Relaxed crystal structures

Cu2Al3 (P63/mmc), relaxed in r2SCAN:
{"group": "P6_3/mmc", "cell": {"a": 3.951, "c": 11.479}, "sites": [["Cu", "4f", "1/3", "2/3", 0.1465], ["Al", "2b", 0, 0, 0.25], ["Al", "4f", "1/3", "2/3", 0.5708]]}

Ni2GaSi2 (P63/mmc), relaxed in r2SCAN:
{"group": "P6_3/mmc", "cell": {"a": 3.678, "c": 11.446}, "sites": [["Ni", "4f", "1/3", "2/3", 0.139], ["Ga", "2b", 0, 0, 0.25], ["Si", "4f", "1/3", "2/3", 0.562]]}

Li2Pt3 (P63/mmc), relaxed in r2SCAN:
{"group": "P6_3/mmc", "cell": {"a": 2.7, "c": 22.254}, "sites": [["Li", "4f", "1/3", "2/3", 0.1515], ["Pt", "2b", 0, 0, 0.25], ["Pt", "4f", "1/3", "2/3", 0.5593]]}

Li2Pd3 (P63/mmc), relaxed in r2SCAN:
{"group": "P6_3/mmc", "cell": {"a": 2.744, "c": 21.391}, "sites": [["Li", "4f", "1/3", "2/3", 0.1514], ["Pd", "2b", 0, 0, 0.25], ["Pd", "4f", "1/3", "2/3", 0.5553]]}

LiPd2Ag2 (P63/mmc), relaxed in r2SCAN:
{"group": "P6_3/mmc", "cell": {"a": 2.813, "c": 22.418}, "sites": [["Li", "2b", 0, 0, 0.25], ["Pd", "4f", "1/3", "2/3", 0.1583], ["Ag", "4f", "1/3", "2/3", 0.5537]]}

LiPt2Ag2 (P63/mmc), relaxed in r2SCAN:
{"group": "P6_3/mmc", "cell": {"a": 2.774, "c": 22.965}, "sites": [["Li", "2b", 0, 0, 0.25], ["Pt", "4f", "1/3", "2/3", 0.1587], ["Ag", "4f", "1/3", "2/3", 0.5527]]}

Pt2Ag2B (P63/mmc), relaxed in r2SCAN:
{"group": "P6_3/mmc", "cell": {"a": 2.922, "c": 19.707}, "sites": [["B", "2b", 0, 0, 0.25], ["Pt", "4f", "1/3", "2/3", 0.1796], ["Ag", "4f", "1/3", "2/3", 0.5598]]}

Pt2Ag2Be (P63/mmc), relaxed in r2SCAN:
{"group": "P6_3/mmc", "cell": {"a": 2.817, "c": 21.304}, "sites": [["Be", "2b", 0, 0, 0.25], ["Pt", "4f", "1/3", "2/3", 0.1716], ["Ag", "4f", "1/3", "2/3", 0.5565]]}

Pt2Au2Be (P63/mmc), relaxed in r2SCAN:
{"group": "P6_3/mmc", "cell": {"a": 2.811, "c": 21.734}, "sites": [["Be", "2b", 0, 0, 0.25], ["Pt", "4f", "1/3", "2/3", 0.1728], ["Au", "4f", "1/3", "2/3", 0.5578]]}

Li3Rh2 (P63/mmc), relaxed in r2SCAN:
{"group": "P6_3/mmc", "cell": {"a": 2.678, "c": 22.36}, "sites": [["Li", "2b", 0, 0, 0.25], ["Rh", "4f", "1/3", "2/3", 0.1538], ["Li", "4f", "1/3", "2/3", 0.5619]]}

Li3Ir2 (P63/mmc), relaxed in PBEsol:
{"group": "P6_3/mmc", "cell": {"a": 2.655, "c": 22.497}, "sites": [["Li", "2b", 0, 0, 0.25], ["Ir", "4f", "1/3", "2/3", 0.1532], ["Li", "4f", "1/3", "2/3", 0.5599]]}

Ru2B3 (P63/mmc), relaxed in r2SCAN:
{"group": "P6_3/mmc", "cell": {"a": 2.907, "c": 12.904}, "sites": [["Ru", "4f", "1/3", "2/3", 0.1394], ["B", "2b", 0, 0, 0.25], ["B", "4f", "1/3", "2/3", 0.5288]]}

LiPd2Ag2 (P63/mmc), relaxed in PBEsol:
{"group": "P6_3/mmc", "cell": {"a": 2.782, "c": 22.324}, "sites": [["Li", "2b", 0, 0, 0.25], ["Pd", "4f", "1/3", "2/3", 0.1574], ["Ag", "4f", "1/3", "2/3", 0.5535]]}

Pt2Cu3 (P63/mmc), relaxed in r2SCAN:
{"group": "P6_3/mmc", "cell": {"a": 2.691, "c": 21.181}, "sites": [["Cu", "2b", 0, 0, 0.25], ["Pt", "4f", "1/3", "2/3", 0.1483], ["Cu", "4f", "1/3", "2/3", 0.5462]]}
